Relaxed structures: Fm-3m Na2S(111) on I-42d CuInS2(110)

7 cells of Na2S(111) on 3 of CuInS2(110), with [1-21] along [1-10]; the film is strained by +3.9% and −2.0% in the plane and −0.4% along its normal. The learned potential PET-MAD placed the film on the substrate, for up to three pairs of terminations. DFT then relaxed up to 6 Å on each side of the interface, with the rest of the substrate held and the rest of the film rigid, and the same atoms of each slab alone.

The interface (36 Cu, 36 In, 70 Na and 107 S atoms), relaxed in r2SCAN+rVV10:
249
Lattice="4.4591 6.3681 0 -15.8712 6.3681 0 0 0 53.76" pbc="T T F"
S -5.731 3.769 6.564
S 1.046 3.769 6.564
S -8.048 10.137 6.564
S -1.075 0.843 6.688
S -10.17 7.211 6.688
S -3.393 7.211 6.688
In -12.204 5.997 7.296
In -5.427 5.997 7.296
In 1.35 5.997 7.296
Cu -0.854 2.984 7.364
Cu -9.948 9.352 7.364
Cu -3.172 9.352 7.364
Cu -4.719 3.312 8.546
Cu 2.058 3.312 8.546
Cu -7.037 9.68 8.546
S -9.212 3.916 8.633
S -2.435 3.916 8.633
S -11.529 10.284 8.633
In -15.804 6.399 8.713
In -9.027 6.399 8.713
In -2.251 6.399 8.713
S -13.542 7.344 8.853
S -6.765 7.344 8.853
S 0.012 7.344 8.853
S -5.639 4.064 10.539
S 1.138 4.064 10.539
S -7.957 10.432 10.539
In -1.183 3.179 10.648
Cu -12.465 6.367 10.648
Cu -5.688 6.367 10.648
Cu 1.089 6.367 10.648
In -10.278 9.547 10.648
In -3.501 9.547 10.648
S -1.186 0.704 10.773
S -10.28 7.072 10.773
S -3.504 7.072 10.773
S -13.684 7.072 12.485
S -6.908 7.072 12.485
S -0.131 7.072 12.485
Cu 0 0 12.598
In -4.547 3.184 12.598
In 2.229 3.184 12.598
Cu -9.095 6.368 12.598
Cu -2.318 6.368 12.598
In -6.865 9.552 12.598
S -9.008 4.072 12.71
S -2.231 4.072 12.71
S -11.325 10.441 12.71
S -1.072 0.888 14.428
S -10.167 7.256 14.428
S -3.39 7.256 14.428
Cu -7.936 3.184 14.541
Cu -1.159 3.184 14.541
In -12.483 6.368 14.541
In -5.706 6.368 14.541
In 1.071 6.368 14.541
Cu -10.253 9.552 14.541
S -5.749 3.888 14.654
S 1.028 3.888 14.654
S -8.066 10.256 14.654
S -9.137 3.888 16.372
S -2.36 3.888 16.372
S -11.455 10.256 16.372
In 0 0 16.485
Cu -4.547 3.184 16.485
Cu 2.229 3.184 16.485
In -9.095 6.368 16.485
In -2.318 6.368 16.485
Cu -6.865 9.552 16.485
S -13.555 7.256 16.598
S -6.778 7.256 16.598
S -0.001 7.256 16.598
S -5.619 4.072 18.315
S 1.157 4.072 18.315
S -7.937 10.441 18.315
In -7.936 3.184 18.428
In -1.159 3.184 18.428
Cu -12.483 6.368 18.428
Cu -5.706 6.368 18.428
Cu 1.071 6.368 18.428
In -10.253 9.552 18.428
S -1.202 0.704 18.541
S -10.296 7.072 18.541
S -3.519 7.072 18.541
S -13.684 7.072 20.259
S -6.908 7.072 20.259
S -0.131 7.072 20.259
Cu 0 0 20.372
In -4.547 3.184 20.372
In 2.229 3.184 20.372
Cu -9.095 6.368 20.372
Cu -2.318 6.368 20.372
In -6.865 9.552 20.372
S -9.008 4.072 20.484
S -2.231 4.072 20.484
S -11.325 10.441 20.484
S -1.072 0.888 22.202
S -10.167 7.256 22.202
S -3.39 7.256 22.202
Cu -7.936 3.184 22.315
Cu -1.159 3.184 22.315
In -12.483 6.368 22.315
In -5.706 6.368 22.315
In 1.071 6.368 22.315
Cu -10.253 9.552 22.315
S -5.749 3.888 22.428
S 1.028 3.888 22.428
S -8.066 10.256 22.428
S -9.127 3.89 24.126
S -11.537 10.26 24.089
S -2.319 3.86 24.164
In -2.284 6.333 24.229
In -9.109 6.365 24.237
Cu -4.513 3.164 24.278
In 4.405 6.366 24.273
S -13.638 7.323 24.303
S -6.794 7.257 24.346
Cu -6.846 9.553 24.268
Cu 2.123 3.272 24.41
S 0.023 7.229 24.41
S -8.056 10.518 25.952
In -7.773 3.258 26.115
S -5.501 4.124 26.145
In -10.339 9.533 26.116
Cu -12.701 6.438 26.153
Cu -5.709 6.415 26.233
S -10.461 7.057 26.201
S -3.543 7.155 26.237
S -1.281 0.695 26.33
In -1.108 3.174 26.254
S 1.215 4.051 26.389
Cu 0.92 6.363 26.393
In -6.594 9.126 27.3
Cu -8.985 6.063 27.51
Cu -15.448 6.268 27.495
Cu -1.924 6.346 27.527
S -7.029 6.914 28.025
S -9.079 3.943 28.155
S -2.256 4.221 28.155
S -13.468 6.922 28.194
S -11.216 10.469 28.193
S -0.067 7.228 28.26
In -4.586 3.313 28.372
In -13.431 9.338 28.436
Na 1.183 5.762 30.283
Na -2.52 7.843 30.264
Na -10.122 8.943 30.255
Na -10.8 4.481 30.513
Na -14.824 6.949 30.537
Na -6.646 6.376 30.562
Na -2.353 3.48 30.698
S -5.29 3.819 30.75
S -13.483 9.499 30.976
S -9.302 6.582 31.515
S -1.486 1.082 31.59
S -5.105 8.36 31.562
S -9.005 11.058 31.588
S -1.272 5.714 31.698
Na -8.166 4.151 32.302
Na -11.955 6.861 32.297
Na -11.76 11.371 32.303
Na -0.002 3.329 32.416
Na -3.876 6.025 32.384
Na 0.29 7.792 32.383
Na -7.771 8.726 32.47
Na -1.507 1.079 34.29
Na -9.325 6.567 34.265
Na -5.142 8.366 34.294
Na -13.241 9.275 34.347
Na -9.054 11.095 34.291
Na -5.432 3.817 34.411
Na -1.249 5.656 34.363
S -0.001 3.227 35.227
S -8.072 4.142 35.174
S -3.95 5.938 35.215
S -12.023 6.908 35.17
S 0.241 7.827 35.214
S -11.747 11.393 35.193
S -7.818 8.686 35.263
Na -2.711 3.555 36.142
Na -10.786 4.465 36.142
Na 1.468 5.375 36.142
Na -6.608 6.285 36.142
Na -14.684 7.194 36.142
Na -2.43 8.104 36.142
Na -10.506 9.014 36.142
Na -0.041 3.216 38.01
Na -8.117 4.126 38.01
Na -3.939 5.946 38.01
Na -12.015 6.856 38.01
Na 0.239 7.765 38.01
Na -7.837 8.675 38.01
Na -11.734 11.404 38.01
S -2.723 3.539 38.938
S -10.799 4.449 38.938
S 1.455 5.358 38.938
S -6.621 6.268 38.938
S -14.697 7.178 38.938
S -2.442 8.088 38.938
S -10.518 8.997 38.938
Na -1.505 1.129 39.865
Na -5.402 3.859 39.865
Na -1.224 5.678 39.865
Na -9.3 6.588 39.865
Na -5.122 8.407 39.865
Na -13.198 9.317 39.865
Na -9.019 11.136 39.865
Na -2.733 3.52 41.734
Na -10.809 4.429 41.734
Na 1.445 5.339 41.734
Na -6.631 6.249 41.734
Na -14.707 7.159 41.734
Na -2.453 8.068 41.734
Na -10.529 8.978 41.734
S -1.517 1.113 42.661
S -5.415 3.842 42.661
S -1.237 5.661 42.661
S -9.313 6.571 42.661
S -5.134 8.391 42.661
S -13.21 9.3 42.661
S -9.032 11.12 42.661
Na -0.024 3.251 43.585
Na -8.1 4.16 43.585
Na -3.922 5.98 43.585
Na -11.998 6.889 43.585
Na 0.256 7.799 43.585
Na -7.82 8.709 43.585
Na -11.717 11.438 43.585
Na -1.522 1.097 45.434
Na -5.419 3.826 45.434
Na -1.241 5.645 45.434
Na -9.317 6.555 45.434
Na -5.139 8.374 45.434
Na -13.214 9.284 45.434
Na -9.036 11.104 45.434
S -0.032 3.229 46.408
S -8.108 4.139 46.408
S -3.929 5.958 46.408
S -12.005 6.868 46.408
S 0.249 7.778 46.408
S -7.827 8.688 46.408
S -11.725 11.417 46.408
Na -2.716 3.546 47.243
Na -10.792 4.456 47.243
Na 1.462 5.365 47.243
Na -6.614 6.275 47.243
Na -14.69 7.185 47.243
Na -2.436 8.095 47.243
Na -10.512 9.004 47.243

The strained slab of Fm-3m Na2S(111) alone (70 Na and 35 S atoms), relaxed in r2SCAN+rVV10:
105
Lattice="4.4591 6.3681 0 -15.8712 6.3681 0 0 0 30.24" pbc="T T F"
Na -2.72 3.535 6.836
Na -10.796 4.444 6.829
Na 1.466 5.349 6.831
Na -6.617 6.263 6.828
Na -14.694 7.174 6.828
Na -2.438 8.082 6.829
Na -10.514 8.995 6.83
S -1.503 1.122 7.662
S -5.401 3.853 7.659
S -1.22 5.671 7.659
S -9.298 6.581 7.661
S -5.12 8.4 7.661
S -13.195 9.31 7.663
S -9.017 11.131 7.662
Na -0.019 3.258 8.618
Na -8.086 4.166 8.627
Na -3.911 5.987 8.625
Na -11.983 6.896 8.625
Na 0.267 7.806 8.623
Na -7.806 8.714 8.623
Na -11.7 11.444 8.626
Na -1.529 1.09 10.472
Na -5.427 3.82 10.469
Na -1.249 5.64 10.471
Na -9.325 6.549 10.47
Na -5.146 8.37 10.47
Na -13.224 9.28 10.468
Na -9.043 11.099 10.47
S -0.028 3.233 11.398
S -8.104 4.142 11.399
S -3.926 5.962 11.399
S -12.002 6.872 11.399
S 0.252 7.781 11.399
S -7.823 8.691 11.399
S -11.721 11.419 11.399
Na -2.708 3.555 12.311
Na -10.784 4.465 12.311
Na 1.47 5.375 12.311
Na -6.606 6.285 12.311
Na -14.682 7.194 12.311
Na -2.428 8.104 12.311
Na -10.504 9.014 12.311
Na -0.039 3.217 14.179
Na -8.115 4.126 14.179
Na -3.937 5.946 14.179
Na -12.013 6.856 14.179
Na 0.241 7.765 14.179
Na -7.835 8.675 14.179
Na -11.732 11.404 14.179
S -2.721 3.539 15.107
S -10.797 4.449 15.107
S 1.457 5.358 15.107
S -6.619 6.268 15.107
S -14.694 7.178 15.107
S -2.44 8.088 15.107
S -10.516 8.997 15.107
Na -1.503 1.129 16.034
Na -5.401 3.859 16.034
Na -1.222 5.678 16.034
Na -9.298 6.588 16.034
Na -5.12 8.407 16.034
Na -13.196 9.317 16.034
Na -9.017 11.136 16.034
Na -2.731 3.52 17.903
Na -10.807 4.43 17.903
Na 1.447 5.339 17.903
Na -6.629 6.249 17.903
Na -14.705 7.159 17.903
Na -2.451 8.068 17.903
Na -10.527 8.978 17.903
S -1.515 1.113 18.83
S -5.413 3.842 18.83
S -1.235 5.662 18.83
S -9.311 6.571 18.83
S -5.132 8.391 18.83
S -13.208 9.3 18.83
S -9.03 11.12 18.83
Na -0.022 3.251 19.754
Na -8.098 4.16 19.754
Na -3.92 5.98 19.754
Na -11.996 6.889 19.754
Na 0.258 7.799 19.754
Na -7.818 8.709 19.754
Na -11.715 11.438 19.754
Na -1.52 1.097 21.603
Na -5.417 3.826 21.603
Na -1.239 5.645 21.603
Na -9.315 6.555 21.603
Na -5.137 8.374 21.603
Na -13.213 9.284 21.603
Na -9.034 11.104 21.603
S -0.03 3.229 22.577
S -8.106 4.139 22.577
S -3.927 5.958 22.577
S -12.003 6.868 22.577
S 0.251 7.778 22.577
S -7.825 8.688 22.577
S -11.723 11.417 22.577
Na -2.714 3.546 23.412
Na -10.79 4.456 23.412
Na 1.464 5.365 23.412
Na -6.612 6.275 23.412
Na -14.688 7.185 23.412
Na -2.434 8.095 23.412
Na -10.51 9.004 23.412
